Relaxed structures from a DFT study of interstitial H near the interface of HfO2/SiO2 on Si0.75Ge0.25(001) strained to Si

They can include metastable forms and reference structures, such as a clean host or a free molecule. Learned potentials proposed many of the starting structures, and made any amorphous part.

A periodic cell (Ge22H5Hf33O130Si100, net moment 1 μB), relaxed in r2SCAN:
290
Lattice="10.8885 0 0 0 10.8885 0 1.0626 -0.3853 38.1647" pbc="T T T"
O 2.835 2.724 0.059
O 8.299 8.112 0.115
Si 4.029 3.834 0.207
Si 9.457 9.254 0.189
Si 1.574 1.725 0.314
Si 1.98 7.04 0.28
Si 4.053 9.37 0.272
Si 7.19 6.961 0.393
Si 7.477 1.792 0.469
Si 9.123 3.558 0.475
Ge 2.806 0.035 1.533
Si 0.224 8.119 1.486
Si 8.475 0.033 1.604
Si 5.66 2.762 1.602
Si 3.049 5.472 1.608
Ge 5.57 8.158 1.619
Ge 8.284 5.372 1.731
Ge 10.936 2.734 1.75
Si 4.276 1.36 2.924
Ge 1.539 4.193 2.982
Si 9.79 6.775 2.956
Si 1.498 9.498 2.955
Ge 6.998 9.598 2.957
Si 9.716 1.274 3.14
Si 6.897 4.076 3.135
Si 4.318 6.755 3.073
Ge 2.922 2.725 4.345
Si 2.889 8.137 4.319
Ge 8.382 8.149 4.34
Si 5.594 0.03 4.361
Si 8.323 2.696 4.426
Si 0.186 5.488 4.426
Si 0.201 10.823 4.425
Si 5.632 5.457 4.513
Si 1.513 1.367 5.727
Si 4.275 9.464 5.684
Si 6.956 1.347 5.759
Si 4.239 4.092 5.79
Si 9.723 4.082 5.778
Si 1.551 6.831 5.751
Si 7.027 6.824 5.823
Si 9.719 9.507 5.772
Si 2.753 10.714 6.912
Ge 8.351 -0.001 7.144
Ge 5.648 2.758 7.144
Si 0.206 2.726 7.163
Ge 2.899 5.479 7.168
Si 8.416 5.482 7.166
Ge 11.042 8.121 7.164
Si 5.645 8.195 7.167
H 3.669 0.684 7.888
Si 9.734 1.373 8.531
Ge 1.528 9.527 8.549
Si 1.54 4.103 8.557
Ge 7.023 4.148 8.554
Si 4.315 6.821 8.551
Si 9.715 6.796 8.613
Si 6.999 9.54 8.569
Si 4.572 1.661 8.915
Si 11.046 0.018 9.914
Si 5.765 0.031 10.024
Ge 8.371 2.71 9.962
Si 2.94 2.873 9.993
Si 5.637 5.484 9.958
Si 11.102 5.457 9.961
Ge 2.975 8.188 9.961
Si 8.363 8.197 9.955
Si 1.565 1.4 11.153
Si 9.716 4.12 11.301
Si 1.575 6.82 11.343
Si 6.99 6.845 11.306
Si 4.379 9.572 11.31
Si 4.322 4.163 11.411
Si 9.711 9.557 11.368
Si 7.058 1.357 11.456
Ge 2.973 0.12 12.535
Ge 11.07 2.668 12.569
Ge 8.342 5.485 12.707
Si 11.111 8.193 12.696
Si 8.384 -0.013 12.849
Si 5.678 2.747 12.781
Si 2.99 5.577 12.752
Ge 5.691 8.204 12.774
Ge 1.575 4.087 13.907
Si 1.657 9.608 13.901
Si 9.8 1.336 14.11
Si 4.308 1.351 14.098
Si 9.753 6.86 14.09
Si 6.994 4.117 14.183
Si 4.247 6.941 14.229
Ge 7.047 9.535 14.376
Si 0.569 0.191 15.333
Si 2.659 2.517 15.252
Si 8.721 2.985 15.345
Si 10.927 5.226 15.253
Si 3.274 8.795 15.386
Si 5.07 10.441 15.428
Si 5.85 5.771 15.472
Si 8.263 7.841 15.644
O 1.61 1.375 15.778
O 9.823 4.12 15.828
O 7.082 6.75 15.917
H 0.809 5.841 16.354
O 3.081 3.323 16.596
O 8.176 2.206 16.677
O 11.198 10.254 16.734
H 5.314 -0.007 16.832
O 5.119 5.417 16.887
O 2.484 8.657 16.852
O 8.916 8.086 17.136
Si 1.282 9.366 17.706
Si 2.6 3.388 18.139
O 6.474 3.557 18.069
Si 7.859 2.723 18.177
O 1.072 3.975 18.245
O 10.038 5.911 18.172
Si 5.314 4.661 18.292
Si 9.794 7.5 18.376
O 11.228 8.251 18.404
O 9.228 3.47 18.672
O 2.693 1.907 18.756
O 3.828 4.23 18.815
Si 10.507 4.491 18.82
O 1.968 10.267 18.861
O 7.449 1.501 19.129
O 5.95 5.59 19.458
Si 2.072 0.764 19.696
O 9.002 7.736 19.801
O 0.569 1.286 20.055
O 6.668 10.069 20.142
Si 7.533 0.544 20.414
O 10.733 4.737 20.391
O 9.13 0.256 20.597
O 2.933 0.574 21.044
Si 6.385 5.189 20.97
Si 10.39 1.033 21.216
O 7.828 4.53 21.239
Si 9.192 7.989 21.395
Hf 5.996 8.798 21.471
O 5.281 4.154 21.593
O 6.381 6.66 21.678
O 7.076 1.207 21.807
O 3.247 5.752 21.819
O 10.361 8.954 21.751
Hf 9.713 4.461 21.992
O 4.145 8.225 22.042
O 10.026 2.414 22.063
O 9.319 6.578 22.247
O 7.852 8.57 22.221
O 2.846 3.136 22.326
Si 3.884 4.36 22.348
O 1.545 7.693 22.306
O 11.045 0.279 22.495
Si 3.008 7.179 22.526
O 5.388 10.273 22.734
Hf 3.144 1.029 22.954
O 11.288 4.811 23.306
Hf 0.69 9.229 23.284
O 2.581 9.948 23.45
Hf 7.576 6.632 23.496
Hf 6.574 0.843 23.694
O 4.9 1.955 23.744
O 1.584 1.809 23.895
O 3.834 4.595 24.006
O 6.464 5.001 23.975
Hf 10.429 1.533 24.116
O 8.854 4.858 24.11
O 8.402 1.975 24.165
O 3.34 7.2 24.202
O 5.874 7.609 24.203
Hf 1.841 3.823 24.331
Hf 4.434 9.186 24.282
O 11.457 7.82 24.817
Hf 10.424 6.025 24.892
O 8.726 7.447 24.949
O 10.626 10.592 24.887
O 6.214 10.139 25.047
Hf 5.033 5.915 25.139
O 3.711 0.331 25.213
Hf 7.497 3.599 25.168
O 10.991 3.068 25.414
O 1.373 5.472 25.626
O 6.575 1.661 25.706
Hf 4.537 2.191 25.881
O 2.711 3.002 26.055
O 5.582 4.003 26.084
Hf 2.15 7.309 26.164
O 3.709 8.765 26.185
O 6.693 6.259 26.478
O 3.753 6.014 26.662
O 8.594 9.757 26.68
O 9.781 5.981 26.765
Hf 6.81 -0.258 26.913
Hf 8.289 7.574 26.942
Hf 10.512 10.408 26.941
O 1.446 0.764 26.998
O 1.271 9.108 27.022
O 7.988 3.745 27.061
Hf 3.01 10.464 27.058
O 9.913 1.44 27.182
Hf 0.928 2.703 27.308
O 4.684 0.875 27.508
O 6.484 8.801 27.709
Hf 6.499 4.901 28.044
O 1.938 6.893 28.225
O 9.962 7.93 28.177
O 7.258 1.116 28.347
O 10.38 3.898 28.355
Hf 8.867 2.48 28.53
O 2.229 3.777 28.47
O 4.893 3.65 28.6
Hf 3.367 5.456 28.643
O 8.011 6.157 28.702
Hf 9.943 5.838 28.904
O 5.212 6.37 29
O 2.758 9.708 29.02
O 10.608 10.32 29.024
Hf 0.822 8.496 29.13
Hf 5.587 1.864 29.354
O 0.91 1.85 29.494
Hf 5.75 8.31 29.538
O 7.285 3.452 29.554
O 5.399 10.467 29.812
O 3.716 1.491 30.044
Hf 2.342 2.951 30.347
O 11.058 6.918 30.265
O 9.266 1.866 30.425
O 2.893 5.095 30.529
O 7.366 8.18 30.515
Hf 10.885 0.473 30.734
Hf 3.597 10.347 30.67
O 9.518 4.651 30.883
O 4.387 8.451 31.037
O 0.9 9.343 31.038
O 5.833 2.488 31.386
Hf 7.912 3.224 31.544
O 1.931 0.837 31.747
O 1.035 3.671 31.795
Si 10.556 4.485 32.1
Si 7.691 8.381 32.084
O 3.479 3.359 32.217
O 7.054 4.91 32.217
Hf 11.144 7.849 32.288
O 9.862 0.071 32.422
O 2.371 7.193 32.406
O 9.151 7.819 32.352
O 7.442 9.93 32.451
Hf 2.492 5.165 32.602
Si 4.811 2.582 32.658
O 7.785 1.682 32.773
O 11.213 5.793 32.771
O 3.194 9.817 32.848
O 6.478 7.57 32.901
O 4.243 1.097 33.029
Si 8.388 0.222 33.063
Si 2.729 0.455 33.135
O 4.701 5.922 33.082
Hf 4.033 7.93 33.106
O 9.732 3.563 33.194
Si 6.35 5.916 33.231
O 5.415 3.304 33.991
O 11.173 8.701 34.08
O 1.899 0.757 34.45
O 2.415 5.163 34.564
O 7.157 5.815 34.647
O 8.24 0.037 34.686
Si 9.949 3.409 34.857
O 3.392 7.579 34.962
O 11.476 2.859 35.196
O 8.754 2.484 35.393
O 9.612 4.889 35.398
O 9.232 7.444 35.384
O 3.457 2.521 35.465
Si 5.084 2.771 35.513
Si 10.732 8.112 35.507
O 6.158 1.533 35.634
Si 1.925 1.938 35.57
Si 8.463 6.034 35.601
Si 2.413 6.416 35.584
Si 7.771 1.214 35.688
O 11.794 6.947 35.865
O 5.426 3.757 36.768
O 10.791 9.185 36.757
O 1.829 1.245 37.031
O 2.82 5.838 37.052
O 7.852 5.95 37.104
O 8.083 0.756 37.195
H 5.769 9.562 37.233
H 10.68 3.62 37.323
O 3.999 7.89 37.96

A periodic cell (Ge22H5Hf33O130Si100, charge -1), relaxed in r2SCAN:
290
Lattice="10.8885 0 0 0 10.8885 0 1.0626 -0.3853 38.1647" pbc="T T T"
O 2.846 2.765 0.048
O 8.319 8.139 0.107
Si 4.05 3.862 0.225
Si 9.484 9.275 0.215
Si 1.599 1.75 0.333
Si 2.007 7.073 0.298
Si 4.072 9.391 0.275
Si 7.212 6.989 0.411
Si 7.519 1.806 0.492
Si 9.151 3.577 0.483
Ge 2.821 0.045 1.537
Si 0.259 8.154 1.512
Si 5.687 2.775 1.6
Si 3.075 5.515 1.631
Ge 5.593 8.191 1.633
Si 8.533 0.063 1.651
Ge 8.312 5.395 1.735
Ge 0.066 2.753 1.766
Si 4.299 1.371 2.911
Ge 1.557 4.221 2.978
Si 9.816 6.8 2.968
Si 1.499 9.556 3.001
Ge 7.029 9.622 2.976
Si 6.916 4.096 3.13
Si 4.341 6.808 3.107
Si 9.803 1.281 3.206
Ge 2.961 2.76 4.3
Si 5.604 0.041 4.374
Si 8.343 2.706 4.41
Si 0.199 5.502 4.438
Si 2.902 8.197 4.352
Ge 8.43 8.188 4.362
Si 5.66 5.484 4.517
Si 0.378 0.07 4.556
Si 6.976 1.368 5.75
Si 9.791 9.575 5.745
Si 4.259 4.111 5.769
Si 9.696 4.103 5.775
Si 7.053 6.849 5.821
Si 1.562 6.859 5.753
Si 4.284 9.518 5.76
Si 1.789 1.586 6.024
H 2.687 2.564 6.994
Ge 8.353 -0.01 7.124
Ge 5.601 2.712 7.131
Ge 2.895 5.477 7.149
Si 2.994 -0.027 7.191
Si 11.012 2.763 7.19
Si 8.393 5.481 7.17
Si 5.653 8.185 7.162
Ge 11.051 8.153 7.157
Si 9.692 1.371 8.536
Si 1.523 4.101 8.534
Ge 6.984 4.113 8.534
Si 4.298 6.816 8.54
Ge 1.56 9.541 8.55
Si 4.289 1.359 8.577
Si 9.717 6.801 8.597
Si 7 9.535 8.557
Si 5.693 0.035 9.936
Si 11.026 0.004 9.902
Si 2.933 2.786 9.877
Si 5.614 5.462 9.939
Si 11.097 5.457 9.949
Si 8.351 8.183 9.937
Ge 8.333 2.701 9.966
Ge 2.95 8.163 9.971
Si 1.545 1.396 11.128
Si 9.695 4.119 11.28
Si 1.548 6.805 11.345
Si 6.972 6.825 11.281
Si 9.687 9.545 11.349
Si 4.368 9.562 11.284
Si 6.989 1.34 11.415
Si 4.287 4.101 11.35
Ge 2.947 0.103 12.506
Ge 11.047 2.658 12.542
Si 2.965 5.523 12.709
Ge 8.322 5.473 12.69
Ge 5.67 8.185 12.746
Si 11.084 8.185 12.689
Si 8.332 -0.026 12.805
Si 5.641 2.728 12.766
Ge 1.551 4.064 13.895
Si 1.634 9.598 13.884
Si 4.271 1.325 14.081
Si 9.762 1.319 14.072
Si 9.729 6.846 14.081
Si 6.971 4.1 14.159
Si 4.226 6.903 14.188
Ge 7.023 9.517 14.35
Si 2.627 2.493 15.239
Si 10.903 5.208 15.235
Si 0.537 0.178 15.31
Si 8.699 2.97 15.32
Si 5.831 5.753 15.449
Si 3.247 8.762 15.355
Si 5.041 10.41 15.403
Si 8.237 7.827 15.628
O 1.558 1.374 15.779
O 9.801 4.102 15.82
O 7.051 6.743 15.913
H 0.778 5.819 16.346
O 3.068 3.294 16.589
O 8.159 2.198 16.666
O 11.173 10.241 16.72
H 5.275 -0.05 16.815
O 2.463 8.64 16.835
O 5.11 5.394 16.876
O 8.887 8.067 17.133
Si 1.263 9.355 17.681
Si 2.591 3.372 18.126
O 6.466 3.541 18.09
Si 7.854 2.709 18.164
O 1.064 3.962 18.245
O 10.023 5.9 18.18
Si 5.304 4.648 18.281
Si 9.777 7.492 18.363
O 11.209 8.244 18.395
O 9.221 3.454 18.672
O 2.683 1.897 18.762
O 3.818 4.215 18.808
Si 10.498 4.477 18.81
O 1.948 10.254 18.848
O 7.458 1.484 19.122
O 5.933 5.58 19.456
Si 2.057 0.746 19.685
O 8.996 7.732 19.802
O 11.444 1.27 20.055
O 6.661 10.063 20.148
Si 7.527 0.539 20.413
O 10.726 4.719 20.387
O 9.119 0.243 20.62
O 2.915 0.558 21.041
Si 6.379 5.182 20.962
Si 10.384 1.023 21.222
O 7.823 4.526 21.242
Si 9.19 7.981 21.392
Hf 5.994 8.787 21.47
O 5.278 4.147 21.597
O 6.376 6.651 21.677
O 7.062 1.209 21.803
O 3.244 5.747 21.826
O 10.357 8.945 21.762
Hf 9.711 4.454 21.986
O 4.142 8.22 22.048
O 10.024 2.406 22.07
O 9.318 6.57 22.247
O 7.848 8.56 22.222
O 2.844 3.131 22.328
O 1.542 7.686 22.316
Si 3.882 4.354 22.35
O 11.044 0.272 22.502
Si 3.006 7.174 22.533
O 5.389 10.264 22.736
Hf 3.139 1.021 22.945
O 11.285 4.803 23.308
Hf 0.687 9.225 23.291
Hf 7.575 6.623 23.495
O 2.58 9.943 23.454
Hf 6.572 0.839 23.691
O 4.895 1.945 23.742
O 1.585 1.802 23.898
O 3.833 4.589 24.009
O 6.463 4.995 23.979
Hf 10.429 1.529 24.122
O 8.853 4.853 24.116
O 8.402 1.968 24.167
O 3.34 7.195 24.208
O 5.873 7.603 24.206
Hf 1.839 3.817 24.334
Hf 4.434 9.182 24.287
O 11.456 7.817 24.825
Hf 10.423 6.022 24.894
O 8.724 7.442 24.949
O 10.629 10.589 24.896
Hf 5.033 5.91 25.144
O 6.216 10.136 25.05
O 3.712 0.323 25.219
Hf 7.496 3.594 25.172
O 10.994 3.061 25.42
O 1.374 5.469 25.627
O 6.574 1.659 25.703
Hf 4.535 2.184 25.879
O 2.712 2.998 26.059
O 5.581 3.998 26.089
Hf 2.151 7.304 26.172
O 3.711 8.76 26.191
O 6.695 6.258 26.481
O 3.754 6.01 26.666
O 8.596 9.758 26.683
O 9.785 5.984 26.768
Hf 6.811 -0.256 26.916
Hf 8.293 7.574 26.944
O 1.45 0.761 27.005
O 1.277 9.107 27.029
Hf 10.515 10.405 26.952
O 7.992 3.745 27.062
Hf 3.014 10.46 27.066
O 9.919 1.438 27.191
Hf 0.935 2.701 27.32
O 4.688 0.875 27.51
O 6.485 8.805 27.713
Hf 6.506 4.902 28.051
O 1.945 6.894 28.231
O 9.968 7.936 28.178
O 7.262 1.122 28.347
O 10.386 3.902 28.356
Hf 8.873 2.483 28.537
O 2.237 3.779 28.475
O 4.901 3.657 28.611
Hf 3.376 5.458 28.654
O 8.018 6.162 28.705
Hf 9.95 5.841 28.913
O 5.221 6.376 29.004
O 2.765 9.713 29.028
O 10.615 10.322 29.032
Hf 0.828 8.498 29.141
Hf 5.595 1.869 29.365
O 0.92 1.855 29.497
Hf 5.758 8.316 29.547
O 7.297 3.459 29.559
O 5.41 10.477 29.818
O 3.723 1.497 30.045
O 11.066 6.921 30.267
O 9.277 1.871 30.427
Hf 2.35 2.957 30.359
O 2.902 5.096 30.536
O 7.376 8.19 30.52
Hf 10.896 0.477 30.745
Hf 3.607 10.354 30.681
O 9.533 4.659 30.884
O 4.395 8.459 31.039
O 0.906 9.347 31.045
O 5.842 2.499 31.389
Hf 7.924 3.235 31.556
O 1.94 0.844 31.75
O 1.044 3.674 31.803
Si 10.566 4.492 32.108
Si 7.704 8.388 32.091
O 3.491 3.364 32.225
O 7.064 4.921 32.219
O 9.165 7.824 32.349
Hf 11.158 7.858 32.312
O 9.872 0.083 32.428
O 2.385 7.198 32.411
O 7.458 9.936 32.459
Hf 2.505 5.169 32.622
Si 4.825 2.587 32.669
O 7.793 1.687 32.768
O 11.226 5.8 32.775
O 3.199 9.823 32.848
O 6.49 7.578 32.904
O 4.256 1.096 33.017
Si 8.398 0.232 33.077
Si 2.739 0.463 33.143
O 4.715 5.93 33.089
Hf 4.043 7.936 33.123
O 9.736 3.575 33.197
Si 6.365 5.924 33.243
O 5.436 3.304 33.996
O 11.18 8.72 34.087
O 1.913 0.769 34.455
O 2.433 5.179 34.575
O 8.25 0.05 34.695
O 7.175 5.827 34.651
Si 9.964 3.422 34.87
O 3.4 7.589 34.964
O 11.496 2.873 35.183
O 8.768 2.492 35.389
O 9.625 4.905 35.396
O 9.245 7.461 35.378
O 3.477 2.531 35.451
Si 5.105 2.785 35.532
Si 10.742 8.132 35.526
Si 1.945 1.952 35.582
Si 8.479 6.052 35.617
Si 2.424 6.428 35.605
Si 7.793 1.223 35.715
O 6.181 1.546 35.65
O 11.801 6.955 35.85
O 5.442 3.783 36.77
O 10.817 9.2 36.769
O 1.852 1.266 37.038
O 2.828 5.86 37.068
O 7.87 5.976 37.112
O 8.128 0.762 37.209
H 5.794 9.583 37.236
H 10.706 3.623 37.322
O 4.036 7.901 37.931

A periodic cell (Ge22H5Hf33O130Si100, charge -1), relaxed in r2SCAN:
290
Lattice="10.8885 0 0 0 10.8885 0 1.0626 -0.3853 38.1647" pbc="T T T"
O 2.876 2.693 0.028
O 8.357 8.116 0.095
Si 4.064 3.806 0.217
Si 9.526 9.252 0.196
Si 1.607 1.713 0.33
Si 2.028 7.03 0.302
Si 4.089 9.367 0.278
Si 7.241 6.975 0.401
Si 7.533 1.786 0.493
Si 9.162 3.56 0.492
Ge 2.84 0.025 1.548
Si 0.274 8.11 1.504
Si 8.582 0.043 1.608
Si 5.702 2.743 1.613
Si 3.102 5.456 1.615
Ge 5.623 8.174 1.619
Ge 8.32 5.379 1.741
Ge 0.096 2.75 1.766
Si 4.31 1.347 2.941
Ge 7.084 9.611 2.929
Ge 1.584 4.202 3.01
Si 9.834 6.772 2.969
Si 1.537 9.499 2.981
Si 6.932 4.071 3.139
Si 4.368 6.762 3.063
Si 9.794 1.288 3.179
Si 5.687 0.015 4.319
Si 2.93 8.114 4.3
Ge 8.426 8.152 4.344
Ge 2.953 2.715 4.364
Si 8.355 2.701 4.43
Si 0.213 5.495 4.448
Si 5.672 5.467 4.507
Si 0.285 10.838 4.474
Si 4.504 9.31 5.538
Si 1.535 1.429 5.815
Si 6.975 1.361 5.759
Si 4.268 4.108 5.782
Si 9.72 4.105 5.798
Si 7.065 6.821 5.819
Si 1.578 6.853 5.758
Si 9.75 9.526 5.773
H 3.61 10.262 6.506
Ge 8.358 0.008 7.144
Ge 5.61 2.722 7.147
Si 11.079 2.753 7.176
Ge 2.907 5.481 7.165
Si 8.413 5.485 7.17
Si 5.701 8.152 7.158
Ge 11.08 8.162 7.168
Si 2.665 0.367 7.49
Si 9.729 1.385 8.539
Ge 6.984 4.143 8.546
Si 4.306 6.837 8.542
Si 1.532 4.119 8.56
Si 9.717 6.828 8.602
Ge 1.487 9.586 8.625
Si 6.987 9.553 8.56
Si 4.285 1.474 8.674
Si 5.679 0.053 9.938
Si 8.345 8.21 9.946
Si 10.98 0.024 9.97
Ge 8.339 2.718 9.953
Si 2.933 2.857 9.957
Si 5.612 5.493 9.955
Si 11.089 5.482 9.951
Ge 2.955 8.195 9.959
Si 1.533 1.424 11.146
Si 9.691 4.138 11.284
Si 1.541 6.843 11.344
Si 6.967 6.859 11.292
Si 4.357 9.588 11.294
Si 6.976 1.375 11.413
Si 4.281 4.177 11.407
Si 9.638 9.575 11.401
Ge 2.936 0.131 12.519
Ge 11.041 2.69 12.563
Ge 8.319 5.501 12.692
Si 2.952 5.59 12.742
Si 11.067 8.213 12.698
Si 8.289 0.009 12.837
Si 5.636 2.768 12.776
Ge 5.663 8.221 12.763
Ge 1.539 4.108 13.909
Si 1.622 9.625 13.895
Si 4.263 1.36 14.086
Si 9.744 1.351 14.082
Si 9.717 6.875 14.091
Si 6.968 4.134 14.166
Si 4.214 6.953 14.216
Ge 6.994 9.559 14.385
Si 2.616 2.526 15.241
Si 0.522 0.208 15.317
Si 8.69 3.004 15.332
Si 10.89 5.242 15.253
Si 3.233 8.801 15.378
Si 5.017 10.455 15.433
Si 5.822 5.783 15.457
Si 8.223 7.859 15.638
O 1.546 1.404 15.778
O 9.793 4.131 15.841
O 7.041 6.772 15.925
H 0.765 5.857 16.362
O 3.063 3.315 16.596
O 8.142 2.227 16.672
O 11.161 10.274 16.731
H 5.247 0.006 16.842
O 2.44 8.659 16.85
O 5.11 5.405 16.883
O 8.876 8.09 17.143
Si 1.244 9.381 17.692
Si 2.582 3.394 18.131
O 6.446 3.544 18.118
Si 7.842 2.724 18.175
O 1.052 3.979 18.245
O 10.015 5.921 18.192
Si 5.294 4.664 18.291
Si 9.763 7.512 18.373
O 11.189 8.274 18.41
O 9.208 3.474 18.68
O 2.679 1.92 18.77
O 3.804 4.242 18.816
Si 10.488 4.494 18.814
O 1.939 10.276 18.855
O 7.463 1.486 19.124
O 5.928 5.598 19.462
Si 2.054 0.767 19.689
O 8.979 7.744 19.811
O 11.443 1.291 20.063
O 6.665 10.065 20.149
Si 7.529 0.542 20.414
O 10.724 4.729 20.392
O 9.122 0.245 20.622
O 2.916 0.569 21.042
Si 6.378 5.187 20.963
Si 10.384 1.029 21.225
O 7.823 4.53 21.24
Si 9.184 7.986 21.4
Hf 5.996 8.789 21.469
O 5.279 4.15 21.595
O 6.378 6.654 21.684
O 7.064 1.21 21.805
O 3.244 5.748 21.824
O 10.354 8.946 21.768
Hf 9.709 4.456 21.988
O 10.021 2.409 22.077
O 4.146 8.22 22.054
O 7.845 8.565 22.233
O 2.845 3.131 22.329
Si 3.883 4.355 22.349
O 9.315 6.573 22.252
O 1.544 7.689 22.313
O 11.046 0.274 22.502
Si 3.007 7.174 22.533
O 5.388 10.265 22.735
Hf 3.142 1.02 22.947
O 11.287 4.802 23.309
Hf 0.689 9.225 23.291
Hf 7.575 6.622 23.5
O 2.582 9.943 23.454
Hf 6.574 0.836 23.692
O 4.898 1.944 23.745
O 1.588 1.8 23.898
O 3.835 4.589 24.008
O 6.465 4.99 23.979
Hf 10.431 1.526 24.123
O 8.854 4.85 24.118
O 8.404 1.963 24.17
O 3.339 7.192 24.209
O 5.874 7.597 24.214
Hf 1.842 3.814 24.332
Hf 4.436 9.178 24.285
O 11.459 7.813 24.823
Hf 10.426 6.018 24.894
O 10.631 10.584 24.894
O 8.727 7.438 24.953
O 6.222 10.129 25.047
Hf 5.036 5.903 25.145
O 3.718 0.316 25.22
Hf 7.498 3.589 25.172
O 10.996 3.059 25.42
O 1.377 5.464 25.627
O 6.576 1.652 25.706
Hf 4.539 2.177 25.883
O 2.716 2.993 26.056
O 5.584 3.991 26.089
Hf 2.155 7.298 26.169
O 3.715 8.753 26.19
O 6.702 6.245 26.482
O 3.757 6.003 26.666
O 8.601 9.749 26.684
O 9.788 5.974 26.769
Hf 6.815 -0.267 26.913
Hf 8.296 7.564 26.947
Hf 10.52 10.397 26.949
O 1.456 0.753 27.002
O 1.28 9.098 27.028
O 7.996 3.734 27.063
Hf 3.019 10.451 27.067
O 9.924 1.43 27.187
Hf 0.94 2.692 27.316
O 4.694 0.863 27.511
O 6.49 8.792 27.71
Hf 6.51 4.889 28.052
O 1.95 6.885 28.229
O 9.97 7.922 28.181
O 7.269 1.108 28.346
O 10.391 3.889 28.355
Hf 8.878 2.471 28.536
O 2.242 3.769 28.472
O 4.906 3.641 28.61
Hf 3.379 5.449 28.652
O 8.021 6.149 28.708
Hf 9.953 5.828 28.912
O 5.225 6.362 29.003
O 2.77 9.701 29.027
O 10.62 10.311 29.029
Hf 0.832 8.486 29.136
Hf 5.602 1.854 29.363
O 0.927 1.842 29.496
Hf 5.766 8.303 29.546
O 7.302 3.444 29.559
O 5.417 10.461 29.817
O 3.73 1.48 30.044
O 11.075 6.904 30.263
O 9.283 1.855 30.425
Hf 2.36 2.943 30.352
O 2.908 5.082 30.534
O 7.385 8.178 30.518
Hf 10.903 0.463 30.742
Hf 3.614 10.338 30.68
O 9.541 4.64 30.884
O 4.403 8.442 31.037
O 0.912 9.331 31.041
O 5.851 2.476 31.388
Hf 7.932 3.214 31.556
O 1.947 0.823 31.749
O 1.054 3.653 31.801
Si 10.576 4.47 32.106
Si 7.714 8.37 32.089
O 3.502 3.346 32.218
O 7.073 4.9 32.219
O 9.175 7.804 32.345
Hf 11.168 7.835 32.301
O 9.882 0.066 32.426
O 2.395 7.177 32.408
O 7.468 9.917 32.461
Hf 2.514 5.149 32.619
Si 4.831 2.566 32.665
O 7.802 1.667 32.77
O 11.237 5.778 32.773
O 3.206 9.802 32.847
O 6.5 7.559 32.901
O 4.26 1.075 33.014
Si 8.41 0.213 33.077
Si 2.744 0.44 33.142
O 4.726 5.911 33.086
Hf 4.053 7.916 33.119
O 9.748 3.551 33.195
Si 6.376 5.906 33.242
O 5.441 3.281 33.994
O 11.199 8.696 34.076
O 1.918 0.742 34.455
O 2.451 5.153 34.572
O 7.188 5.809 34.649
O 8.268 0.03 34.696
Si 9.974 3.399 34.867
O 3.415 7.567 34.963
O 11.503 2.847 35.186
O 8.774 2.475 35.389
O 9.64 4.884 35.389
O 9.262 7.44 35.368
O 3.482 2.502 35.451
Si 5.111 2.752 35.526
Si 10.762 8.105 35.512
O 6.187 1.513 35.637
Si 1.95 1.924 35.583
Si 8.495 6.032 35.609
Si 2.441 6.403 35.6
Si 7.802 1.202 35.712
O 11.815 6.925 35.84
O 10.849 9.177 36.75
O 5.457 3.744 36.766
O 1.854 1.236 37.039
O 2.845 5.836 37.063
O 7.894 5.956 37.108
O 8.13 0.749 37.21
H 5.786 9.564 37.228
H 10.709 3.608 37.33
O 4.048 7.872 37.956
